Relaxed surfaces of Sr2NiO4 (Fd-3m)

Miller indices refer to the conventional cell with roughly a = 9.5 Å. A slab's termination, or an adsorbate's site, needn't be the most stable one. Unless it was free, the lattice is the bulk crystal's, which may come from another functional.

A (211) slab (12 Ni, 48 O and 24 Sr atoms, net moment 44 μB), relaxed in r2SCAN with the first 34 atoms held:
84
Lattice="6.7069 0 0 0 16.4285 0 0 0 27.0167" pbc="T T F"
O 3.523 1.438 11.475
O 6.538 1.438 11.475
Sr 0 5.476 11.572
Sr 3.353 5.476 11.572
O 0.169 9.514 11.67
O 3.184 9.514 11.67
O 5.03 14.99 12.345
Sr 1.677 2.738 12.54
O 1.677 7.052 12.54
Ni 1.677 8.899 12.54
Sr 5.03 10.952 12.54
Ni 1.677 13.006 12.54
O 1.677 14.852 12.54
O 5.03 6.914 12.736
O 0.169 12.39 13.411
O 3.184 12.39 13.411
Sr 0 0 13.508
Sr 3.353 0 13.508
O 3.523 4.038 13.606
O 6.538 4.038 13.606
O 1.677 9.514 14.281
O 5.03 1.576 14.476
Ni 5.03 3.423 14.476
Sr 1.677 5.476 14.476
Ni 5.03 7.53 14.476
O 5.03 9.376 14.476
Sr 5.03 13.69 14.476
O 1.677 1.438 14.672
O 3.523 6.914 15.347
O 6.538 6.914 15.347
Sr 0 10.952 15.444
Sr 3.353 10.952 15.444
O 0.169 14.99 15.542
O 3.184 14.99 15.542
O 2.193 5.716 7.626
O 0.138 3.773 7.679
O 6.089 2.588 7.998
Sr 4.648 4.697 8.226
O 2.909 2.891 8.287
O 2.405 8.848 8.493
Ni 1.732 4.272 8.608
Ni 2.03 7.192 8.815
Sr 4.427 1.08 9.035
Sr 4.169 12.475 9.22
Sr 1.059 1.674 9.424
O 3.748 15.147 9.418
O 3.697 6.538 9.53
O 0.45 6.951 9.551
O 5.414 10.657 9.613
O 6.365 16.148 9.575
Sr 1.092 10.552 9.838
O 6.07 13.448 10.142
Sr 4.946 8.461 10.239
Sr 1.519 14.685 10.164
O 1.568 4.03 10.442
O 5.017 3.943 10.613
Ni 5.242 14.971 10.554
O 2.198 12.499 10.761
Ni 5.061 2.446 11.591
Ni 1.707 13.983 15.426
O 5.551 3.929 16.256
O 1.664 12.485 16.403
Ni 1.889 1.458 16.463
O 4.921 12.398 16.575
Sr 1.592 7.967 16.778
Sr 4.873 1.743 16.853
O 2.717 2.98 16.874
Sr 4.445 5.877 17.179
O 3.011 0.28 17.442
O 2.061 5.772 17.403
O 3.803 9.477 17.466
O 0.344 9.891 17.487
O 0.394 1.282 17.598
Sr 4.413 14.754 17.593
Sr 0.815 3.953 17.797
Sr 1.073 15.348 17.982
Ni 5.383 9.236 18.202
Ni 5.086 12.157 18.409
O 5.758 7.581 18.524
O 6.263 13.537 18.73
Sr 1.295 11.732 18.791
O 2.736 13.841 19.019
O 3.491 12.655 19.338
O 5.547 10.712 19.391

A (211) slab (12 Ni, 48 O and 24 Sr atoms, net moment 46 μB), relaxed in r2SCAN with the first 39 atoms held:
84
Lattice="6.7069 0 0 0 16.4285 0 0 0 28.2777" pbc="T T F"
O 1.677 1.576 11.768
Ni 1.677 3.423 11.768
Sr 5.03 5.476 11.768
Ni 1.677 7.53 11.768
O 1.677 9.376 11.768
Sr 1.677 13.69 11.768
O 5.03 1.438 11.963
O 0.169 6.914 12.638
O 3.184 6.914 12.638
Sr 0 10.952 12.736
Sr 3.353 10.952 12.736
O 3.523 14.99 12.833
O 6.538 14.99 12.833
O 1.677 4.038 13.508
Sr 1.677 0 13.704
Ni 5.03 2.054 13.704
O 5.03 3.9 13.704
Sr 5.03 8.214 13.704
O 5.03 12.529 13.704
Ni 5.03 14.375 13.704
O 1.677 12.39 13.899
O 3.523 1.438 14.574
O 6.538 1.438 14.574
Sr 0 5.476 14.672
Sr 3.353 5.476 14.672
O 0.169 9.514 14.769
O 3.184 9.514 14.769
O 5.03 14.99 15.444
Sr 1.677 2.738 15.64
O 1.677 7.052 15.64
Ni 1.677 8.899 15.64
Sr 5.03 10.952 15.64
Ni 1.677 13.006 15.64
O 1.677 14.852 15.64
O 5.03 6.914 15.835
O 0.169 12.39 16.51
O 3.184 12.39 16.51
Sr 0 0 16.608
Sr 3.353 0 16.608
O 1.677 4.037 7.862
Ni 1.677 2.383 8.34
O 5.03 4.586 8.368
O 0.215 1.558 8.693
O 3.138 1.558 8.693
Sr 0.149 5.707 8.859
Sr 3.205 5.707 8.859
O 5.03 7.136 9.591
Sr 5.03 2.779 9.655
Sr 1.677 10.075 9.654
O 1.677 7.466 9.883
O 5.03 14.419 10.112
O 1.677 15.225 10.221
Ni 5.03 12.719 10.27
O 3.444 11.913 10.449
O 6.617 11.913 10.449
Ni 5.03 8.547 10.49
Sr 3.444 0.009 10.621
Sr 6.616 0.009 10.621
O 0.234 4.099 10.879
O 3.12 4.099 10.879
O 5.03 9.629 11.786
O 3.465 4.056 16.744
O 6.595 4.056 16.744
Ni 5.03 3.294 17.073
O 1.677 1.299 17.328
O 1.677 9.44 17.377
Ni 5.03 7.507 17.581
Sr 1.677 5.446 17.716
O 5.03 9.324 17.676
Sr 5.03 13.809 17.696
O 5.03 1.598 17.777
O 3.534 6.906 18.427
O 6.526 6.906 18.427
Sr 0.122 11.007 18.622
Sr 3.231 11.007 18.622
O 0.033 15.374 18.883
O 3.32 15.374 18.883
Ni 1.677 14.569 19.046
O 5.03 12.123 19.136
Sr 1.677 8.077 19.326
O 1.677 12.888 19.257
Sr 5.03 0.318 19.721
O 1.009 9.935 20.835
O 2.344 9.935 20.835

A (311) slab (8 Ni, 32 O and 16 Sr atoms, net moment 28 μB), relaxed in r2SCAN with the first 22 atoms held:
56
Lattice="6.7069 0 0 -3.3535 11.1221 0 0 0 26.623" pbc="T T F"
Sr 1.677 4.55 11.239
Sr 0 10.111 11.239
Sr 3.353 10.111 11.239
Ni 5.03 2.528 11.596
O -0.169 6.118 11.846
O 3.523 6.118 11.846
O 5.03 0.71 11.918
O 1.677 0.608 12.134
Sr 1.677 7.583 12.669
O 5.03 3.437 13.203
O 1.677 3.335 13.42
O -0.169 9.049 13.492
O 3.523 9.049 13.492
Ni 1.677 1.517 13.741
Sr 0 5.056 14.099
Sr 3.353 5.056 14.099
Sr 1.677 10.617 14.099
Ni -1.677 8.594 14.456
O 0.169 1.062 14.705
O 3.184 1.062 14.705
O -1.677 6.776 14.777
O 1.677 6.674 14.994
O 0.258 7.074 7.611
O 3.096 7.074 7.611
O 5.03 2.514 7.732
Sr -0.218 4.537 8.333
Sr 3.571 4.537 8.333
Sr -1.677 8.25 8.255
Ni 5.03 0.962 8.551
Ni 1.677 7.216 8.693
O 3.517 0.21 8.982
O 6.543 0.21 8.982
O 1.677 5.35 9.126
O -1.677 6.013 9.341
Sr 1.677 1.605 9.98
O 1.677 8.321 10.12
O -0.214 3.074 10.492
O 3.568 3.074 10.492
O -1.677 8.515 10.603
Ni -1.677 6.683 11.057
Sr 5.03 2.467 15.295
O -1.677 9.202 16.264
O 1.677 9.59 16.289
Ni 1.677 7.78 16.4
O 0.002 4.05 16.625
O 3.351 4.05 16.625
Ni 1.677 3.318 16.947
Sr -3.224 11.04 16.917
Sr -0.129 11.04 16.917
Sr -1.677 6.973 17.045
O 5.03 1.303 17.519
O 1.677 1.797 17.77
O 0.575 7.328 17.942
O 2.778 7.328 17.942
Sr 5.03 3.37 18.264
O 1.677 6.909 18.732

A (210) slab (10 Ni, 40 O and 20 Sr atoms, net moment 36 μB), relaxed in r2SCAN with the first 29 atoms held:
70
Lattice="9.485 0 0 -4.7425 10.6045 0 0 0 27.3859" pbc="T T F"
Ni 3.557 10.074 11.572
O 0.12 3.128 11.942
O 2.491 8.644 12.049
Sr 7.114 3.181 12.102
Sr 0 8.484 12.102
O -2.491 8.323 12.156
O 4.623 3.235 12.263
Ni 5.928 6.893 12.633
O 4.623 10.551 13.002
O 6.994 5.463 13.109
Sr 2.371 0 13.163
O 2.491 5.142 13.216
Sr 0 5.302 13.163
O 4.862 0.053 13.323
Ni 3.557 3.712 13.693
O 4.862 7.37 14.063
Sr 0 2.121 14.223
O 2.491 2.281 14.17
Sr 2.371 7.423 14.223
O 6.994 1.96 14.277
O -0.12 7.477 14.384
Ni 5.928 0.53 14.753
O 4.623 4.188 15.123
O 2.252 9.705 15.23
Sr 7.114 4.242 15.284
O -2.252 9.384 15.337
Sr 4.742 9.544 15.284
O 0.12 4.295 15.444
Ni -1.186 7.953 15.814
O 0.681 7.107 8.094
Ni -0.52 8.419 8.694
O -0.724 4.379 9.03
Sr 6.254 5.174 8.96
O -1.731 7.098 9.029
O 4.302 6.818 9.149
Ni -0.117 5.974 9.33
Sr 8.4 1.878 9.405
Sr 2.351 8.268 9.476
O 6.326 2.927 9.678
O 0.119 9.664 9.736
O 4.073 9.982 9.797
O 2.562 3.25 9.897
Sr -3.453 8.601 9.993
Sr 4.627 1.426 10.53
O 2.067 0.77 10.923
O 0.782 6.398 10.866
Ni 1.515 2.461 10.987
Sr 3.215 5.286 10.96
O 5.454 6.178 11.025
O 7.194 0.87 11.328
Ni 1.888 4.55 16.099
O -2.164 6.497 16.08
O 4.858 0.888 16.277
Sr 2.487 1.367 16.373
O 0.05 1.108 16.492
Sr 4.862 6.204 16.546
O 2.149 6.29 16.483
O 2.896 3.608 17.16
O 4.38 8.298 17.189
O -0.266 8.021 17.458
Sr 2.214 8.582 17.463
Ni 8.187 0.895 17.565
Sr -0.461 5.596 17.58
O 7.514 3.642 17.687
Sr 5.353 2.666 17.88
O 6.532 4.744 17.902
Sr -0.31 10.164 18.297
O 6.753 0.4 18.409
O 2.673 1.136 19
O 3.757 1.595 19.624

A (100) slab (12 Ni, 48 O and 24 Sr atoms, net moment 48 μB), relaxed in r2SCAN with the first 40 atoms held:
84
Lattice="6.7069 0 0 0 13.4138 0 0 0 29.6275" pbc="T T F"
O 3.353 0.169 12.323
O 3.353 3.184 12.323
O 3.353 6.876 12.323
O 3.353 9.891 12.323
Sr 1.677 5.03 12.442
Sr 5.03 5.03 12.442
Sr 1.677 11.737 12.442
Sr 5.03 11.737 12.442
O 0 0.169 12.562
O 0 3.184 12.562
O 0 6.876 12.562
O 0 9.891 12.562
Ni 0 1.677 13.628
Ni 0 8.384 13.628
O 1.508 1.677 14.694
O 5.199 1.677 14.694
O 1.508 8.384 14.694
O 5.199 8.384 14.694
Sr 3.353 0 14.814
Sr 3.353 3.353 14.814
Sr 3.353 6.707 14.814
Sr 3.353 10.06 14.814
O 1.508 5.03 14.933
O 5.199 5.03 14.933
O 1.508 11.737 14.933
O 5.199 11.737 14.933
Ni 0 5.03 15.999
Ni 0 11.737 15.999
O 0 3.523 17.065
O 0 6.538 17.065
O 0 10.229 17.065
O 0 13.245 17.065
Sr 1.677 1.677 17.185
Sr 5.03 1.677 17.185
Sr 1.677 8.384 17.185
Sr 5.03 8.384 17.185
O 3.353 3.523 17.305
O 3.353 6.538 17.305
O 3.353 10.229 17.305
O 3.353 13.245 17.305
O 5.446 6.104 7.664
O 1.261 12.811 7.664
O 4.845 3.036 8.031
O 1.862 9.743 8.031
Sr 3.041 1.08 8.226
Sr 3.666 7.787 8.226
Ni 4.635 4.697 8.528
Ni 2.072 11.404 8.528
O 2.985 5.3 8.626
O 3.722 12.007 8.626
Sr 0.721 5.996 8.938
Sr 5.986 12.703 8.938
O 4.578 0.986 10.072
O 1.929 1.845 10.101
O 5.804 4.758 10.091
O 2.129 7.693 10.072
O 4.777 8.552 10.101
O 0.903 11.465 10.091
Sr 6.375 2.443 10.366
Sr 0.332 9.15 10.366
Ni 3.269 1.635 11.31
Ni 3.438 8.342 11.31
Ni 3.269 5.072 18.318
Ni 3.438 11.779 18.318
Sr 6.375 4.264 19.262
Sr 0.332 10.971 19.262
O 5.804 1.949 19.536
O 1.929 4.862 19.526
O 0.903 8.656 19.536
O 4.777 11.569 19.526
O 4.578 5.721 19.556
O 2.129 12.428 19.556
Sr 0.721 0.711 20.689
Sr 5.986 7.418 20.689
O 2.985 1.407 21.002
O 3.722 8.114 21.002
Ni 4.635 2.01 21.1
Ni 2.072 8.716 21.1
Sr 3.041 5.627 21.401
Sr 3.666 12.334 21.401
O 4.845 3.67 21.597
O 1.862 10.377 21.597
O 5.446 0.603 21.963
O 1.261 7.31 21.963
